Relaxed structures from a DFT study of CH3CH(CH2)OH adsorbed on Ru(0001)

They can include metastable forms and reference structures, such as a clean host or a free molecule. Learned potentials proposed many of the starting structures, and made any amorphous part.

A slab (C3H7ORu64), relaxed in rev-vdW-DF2 with the first 32 atoms held:
75
Lattice="10.8425 0 0 -5.4212 9.3898 0 0 0 25" pbc="T T F"
Ru 0 1.565 6
Ru 2.711 1.565 6
Ru 5.421 1.565 6
Ru 8.132 1.565 6
Ru -1.355 3.912 6
Ru 1.355 3.912 6
Ru 4.066 3.912 6
Ru 6.777 3.912 6
Ru -2.711 6.26 6
Ru 0 6.26 6
Ru 2.711 6.26 6
Ru 5.421 6.26 6
Ru -4.066 8.607 6
Ru -1.355 8.607 6
Ru 1.355 8.607 6
Ru 4.066 8.607 6
Ru 1.355 0.783 8.138
Ru 4.066 0.783 8.138
Ru 6.777 0.783 8.138
Ru 9.487 0.783 8.138
Ru 0 3.13 8.138
Ru 2.711 3.13 8.138
Ru 5.421 3.13 8.138
Ru 8.132 3.13 8.138
Ru -1.355 5.477 8.138
Ru 1.355 5.477 8.138
Ru 4.066 5.477 8.138
Ru 6.777 5.477 8.138
Ru -2.711 7.825 8.138
Ru 0 7.825 8.138
Ru 2.711 7.825 8.138
Ru 5.421 7.825 8.138
Ru 0.006 1.563 10.271
Ru 2.72 1.56 10.278
Ru 5.428 1.564 10.268
Ru 8.139 1.562 10.269
Ru -1.347 3.909 10.263
Ru 1.359 3.913 10.261
Ru 4.075 3.908 10.267
Ru 6.781 3.91 10.265
Ru -2.707 6.253 10.273
Ru 0.006 6.256 10.256
Ru 2.71 6.256 10.27
Ru 5.436 6.259 10.271
Ru -4.062 8.604 10.271
Ru -1.347 8.608 10.272
Ru 1.364 8.602 10.268
Ru 4.073 8.602 10.269
Ru 1.355 0.779 12.333
Ru 4.076 0.779 12.337
Ru 6.78 0.784 12.334
Ru 9.489 0.781 12.336
Ru -0.006 3.107 12.325
Ru 2.709 3.094 12.326
Ru 5.443 3.11 12.326
Ru 8.132 3.133 12.336
Ru -1.371 5.477 12.324
Ru 6.803 5.469 12.331
Ru -2.706 7.822 12.33
Ru -0.009 7.835 12.323
Ru 5.439 7.841 12.327
Ru 2.717 7.855 12.324
Ru 1.364 5.476 12.373
Ru 4.072 5.477 12.351
C 1.521 5.437 14.521
O 3.918 5.436 14.547
H 2.78 3.675 14.655
H 0.617 4.924 14.889
H 4.731 4.987 14.859
H 1.498 6.47 14.911
C 2.736 4.722 15.059
C 2.83 4.668 16.576
H 3.75 4.16 16.906
H 1.975 4.106 16.977
H 2.811 5.685 16.995

A slab (C3H7ORu64), relaxed in rev-vdW-DF2 with the first 32 atoms held:
75
Lattice="10.8425 0 0 -5.4212 9.3898 0 0 0 25" pbc="T T F"
Ru 0 1.565 6
Ru 2.711 1.565 6
Ru 5.421 1.565 6
Ru 8.132 1.565 6
Ru -1.355 3.912 6
Ru 1.355 3.912 6
Ru 4.066 3.912 6
Ru 6.777 3.912 6
Ru -2.711 6.26 6
Ru 0 6.26 6
Ru 2.711 6.26 6
Ru 5.421 6.26 6
Ru -4.066 8.607 6
Ru -1.355 8.607 6
Ru 1.355 8.607 6
Ru 4.066 8.607 6
Ru 1.355 0.783 8.138
Ru 4.066 0.783 8.138
Ru 6.777 0.783 8.138
Ru 9.487 0.783 8.138
Ru 0 3.13 8.138
Ru 2.711 3.13 8.138
Ru 5.421 3.13 8.138
Ru 8.132 3.13 8.138
Ru -1.355 5.477 8.138
Ru 1.355 5.477 8.138
Ru 4.066 5.477 8.138
Ru 6.777 5.477 8.138
Ru -2.711 7.825 8.138
Ru 0 7.825 8.138
Ru 2.711 7.825 8.138
Ru 5.421 7.825 8.138
Ru 8.141 1.559 10.25
Ru 0.008 1.557 10.276
Ru 2.713 1.556 10.275
Ru 5.438 1.556 10.266
Ru -1.352 3.906 10.268
Ru 1.366 3.904 10.274
Ru 4.068 3.911 10.268
Ru 6.788 3.908 10.271
Ru 0.005 6.249 10.27
Ru -2.707 6.257 10.271
Ru 2.718 6.254 10.269
Ru 5.426 6.255 10.261
Ru -4.058 8.604 10.266
Ru -1.355 8.602 10.268
Ru 1.366 8.61 10.265
Ru 4.071 8.605 10.266
Ru 1.338 0.776 12.335
Ru 9.481 0.776 12.329
Ru 0.001 3.125 12.334
Ru 2.686 3.135 12.326
Ru 8.156 3.129 12.323
Ru 5.429 3.16 12.346
Ru -1.362 5.462 12.333
Ru 1.36 5.467 12.33
Ru 4.057 5.501 12.324
Ru 6.787 5.499 12.323
Ru -2.723 7.806 12.331
Ru 0.005 7.77 12.308
Ru 2.724 7.815 12.328
Ru 5.421 7.82 12.338
Ru 4.084 0.779 12.361
Ru 6.729 0.761 12.384
H 4.46 0.589 14.288
C 5.616 0.686 14.252
O 5.361 3.053 14.546
H 0.499 9.138 14.748
H 5.784 3.86 14.9
C 5.931 1.856 15.176
H 7.027 1.985 15.232
H 4.239 1.596 16.5
C 5.33 1.724 16.567
H 5.76 0.851 17.078
H 5.542 2.614 17.179

A slab (C3H7ORu64), relaxed in rev-vdW-DF2 with the first 32 atoms held:
75
Lattice="10.8425 0 0 -5.4212 9.3898 0 0 0 25" pbc="T T F"
Ru 0 1.565 6
Ru 2.711 1.565 6
Ru 5.421 1.565 6
Ru 8.132 1.565 6
Ru -1.355 3.912 6
Ru 1.355 3.912 6
Ru 4.066 3.912 6
Ru 6.777 3.912 6
Ru -2.711 6.26 6
Ru 0 6.26 6
Ru 2.711 6.26 6
Ru 5.421 6.26 6
Ru -4.066 8.607 6
Ru -1.355 8.607 6
Ru 1.355 8.607 6
Ru 4.066 8.607 6
Ru 1.355 0.783 8.138
Ru 4.066 0.783 8.138
Ru 6.777 0.783 8.138
Ru 9.487 0.783 8.138
Ru 0 3.13 8.138
Ru 2.711 3.13 8.138
Ru 5.421 3.13 8.138
Ru 8.132 3.13 8.138
Ru -1.355 5.477 8.138
Ru 1.355 5.477 8.138
Ru 4.066 5.477 8.138
Ru 6.777 5.477 8.138
Ru -2.711 7.825 8.138
Ru 0 7.825 8.138
Ru 2.711 7.825 8.138
Ru 5.421 7.825 8.138
Ru 0.011 1.553 10.27
Ru 2.721 1.562 10.275
Ru 5.431 1.56 10.261
Ru 8.138 1.56 10.271
Ru -1.355 3.916 10.267
Ru 1.367 3.905 10.264
Ru 4.072 3.909 10.268
Ru 6.785 3.909 10.263
Ru -2.706 6.25 10.25
Ru -0.005 6.256 10.27
Ru 2.721 6.252 10.275
Ru 5.427 6.252 10.275
Ru -4.057 8.604 10.272
Ru -1.354 8.603 10.27
Ru 1.367 8.604 10.269
Ru 4.068 8.598 10.267
Ru 1.369 0.77 12.334
Ru 4.061 0.805 12.322
Ru 6.8 0.804 12.325
Ru 9.489 0.769 12.33
Ru -0.004 3.074 12.307
Ru 2.73 3.114 12.33
Ru 5.424 3.126 12.336
Ru 8.126 3.12 12.329
Ru 4.09 5.474 12.335
Ru 6.783 5.468 12.328
Ru -2.729 7.819 12.323
Ru 2.745 7.833 12.326
Ru 5.422 7.82 12.333
Ru -1.298 5.464 12.388
Ru 1.344 5.472 12.361
Ru -0.001 7.857 12.35
H 0.986 5.206 14.236
C -0.167 5.382 14.251
O 0.071 7.814 14.578
H 1.036 7.934 14.706
H -0.491 4.452 14.755
H -2.439 6.999 14.855
C -0.352 6.554 15.213
C -1.772 6.753 15.701
H 0.317 6.425 16.086
H -2.148 5.827 16.159
H -1.818 7.567 16.437

A slab (C3H7ORu64), relaxed in rev-vdW-DF2 with the first 32 atoms held:
75
Lattice="10.8425 0 0 -5.4212 9.3898 0 0 0 25" pbc="T T F"
Ru 0 1.565 6
Ru 2.711 1.565 6
Ru 5.421 1.565 6
Ru 8.132 1.565 6
Ru -1.355 3.912 6
Ru 1.355 3.912 6
Ru 4.066 3.912 6
Ru 6.777 3.912 6
Ru -2.711 6.26 6
Ru 0 6.26 6
Ru 2.711 6.26 6
Ru 5.421 6.26 6
Ru -4.066 8.607 6
Ru -1.355 8.607 6
Ru 1.355 8.607 6
Ru 4.066 8.607 6
Ru 1.355 0.783 8.138
Ru 4.066 0.783 8.138
Ru 6.777 0.783 8.138
Ru 9.487 0.783 8.138
Ru 0 3.13 8.138
Ru 2.711 3.13 8.138
Ru 5.421 3.13 8.138
Ru 8.132 3.13 8.138
Ru -1.355 5.477 8.138
Ru 1.355 5.477 8.138
Ru 4.066 5.477 8.138
Ru 6.777 5.477 8.138
Ru -2.711 7.825 8.138
Ru 0 7.825 8.138
Ru 2.711 7.825 8.138
Ru 5.421 7.825 8.138
Ru 0.01 1.562 10.272
Ru 2.716 1.559 10.268
Ru 5.432 1.556 10.274
Ru 8.134 1.563 10.27
Ru -1.35 3.907 10.261
Ru 1.359 3.91 10.271
Ru 4.071 3.901 10.269
Ru 6.784 3.907 10.27
Ru -2.706 6.258 10.265
Ru 0.008 6.256 10.266
Ru 2.712 6.254 10.267
Ru 5.432 6.261 10.265
Ru -4.058 8.6 10.253
Ru -1.347 8.6 10.275
Ru 1.358 8.599 10.275
Ru 4.084 8.6 10.267
Ru 1.381 0.785 12.323
Ru 4.068 0.778 12.334
Ru 6.752 0.787 12.326
Ru 9.493 0.816 12.349
Ru 2.705 3.116 12.333
Ru 5.426 3.12 12.33
Ru 0.012 3.155 12.323
Ru 8.123 3.155 12.324
Ru 4.07 5.422 12.307
Ru -1.355 5.474 12.337
Ru 1.343 5.459 12.331
Ru 6.789 5.47 12.328
Ru -2.712 7.815 12.327
Ru -0.019 7.819 12.335
Ru 2.731 7.823 12.359
Ru 5.373 7.805 12.388
H 3.094 7.604 14.247
C 4.25 7.745 14.26
O 9.426 0.734 14.556
H 4.55 6.809 14.764
H 9.878 1.519 14.921
H -4.257 9.234 14.866
C 4.471 8.902 15.225
C -4.944 9.06 15.712
H 3.8 8.782 16.098
H -4.618 8.143 16.226
H 0.56 0.508 16.423

A slab (C3H7ORu64), relaxed in rev-vdW-DF2 with the first 32 atoms held:
75
Lattice="10.8425 0 0 -5.4212 9.3898 0 0 0 25" pbc="T T F"
Ru 0 1.565 6
Ru 2.711 1.565 6
Ru 5.421 1.565 6
Ru 8.132 1.565 6
Ru -1.355 3.912 6
Ru 1.355 3.912 6
Ru 4.066 3.912 6
Ru 6.777 3.912 6
Ru -2.711 6.26 6
Ru 0 6.26 6
Ru 2.711 6.26 6
Ru 5.421 6.26 6
Ru -4.066 8.607 6
Ru -1.355 8.607 6
Ru 1.355 8.607 6
Ru 4.066 8.607 6
Ru 1.355 0.783 8.138
Ru 4.066 0.783 8.138
Ru 6.777 0.783 8.138
Ru 9.487 0.783 8.138
Ru 0 3.13 8.138
Ru 2.711 3.13 8.138
Ru 5.421 3.13 8.138
Ru 8.132 3.13 8.138
Ru -1.355 5.477 8.138
Ru 1.355 5.477 8.138
Ru 4.066 5.477 8.138
Ru 6.777 5.477 8.138
Ru -2.711 7.825 8.138
Ru 0 7.825 8.138
Ru 2.711 7.825 8.138
Ru 5.421 7.825 8.138
Ru 5.425 1.548 10.266
Ru 0.005 1.561 10.267
Ru 2.717 1.564 10.265
Ru 8.136 1.563 10.264
Ru -1.353 3.909 10.268
Ru 1.366 3.907 10.273
Ru 4.067 3.905 10.273
Ru 6.784 3.914 10.275
Ru -2.7 6.255 10.25
Ru 0.01 6.251 10.273
Ru 2.709 6.252 10.275
Ru 5.44 6.252 10.264
Ru -4.057 8.601 10.265
Ru -1.353 8.605 10.271
Ru 1.367 8.604 10.272
Ru 4.072 8.601 10.268
Ru 4.053 0.745 12.325
Ru 1.358 0.789 12.33
Ru 6.789 0.752 12.323
Ru 9.481 0.788 12.333
Ru -0.001 3.124 12.334
Ru 2.68 3.118 12.328
Ru 5.423 3.093 12.337
Ru 8.161 3.121 12.327
Ru -1.357 5.477 12.325
Ru 1.337 5.471 12.335
Ru -2.705 7.824 12.326
Ru 0.003 7.824 12.332
Ru 2.703 7.834 12.329
Ru 5.429 7.873 12.316
Ru 4.086 5.498 12.36
Ru 6.732 5.474 12.39
C 5.611 5.478 14.265
H 4.458 5.634 14.26
O 5.337 3.104 14.544
H 7.931 3.967 14.837
H 5.932 6.406 14.771
H 5.787 2.308 14.892
C 5.824 4.313 15.221
C 7.253 4.134 15.693
H 5.161 4.434 16.101
H 7.593 5.04 16.217
H 7.336 3.285 16.39
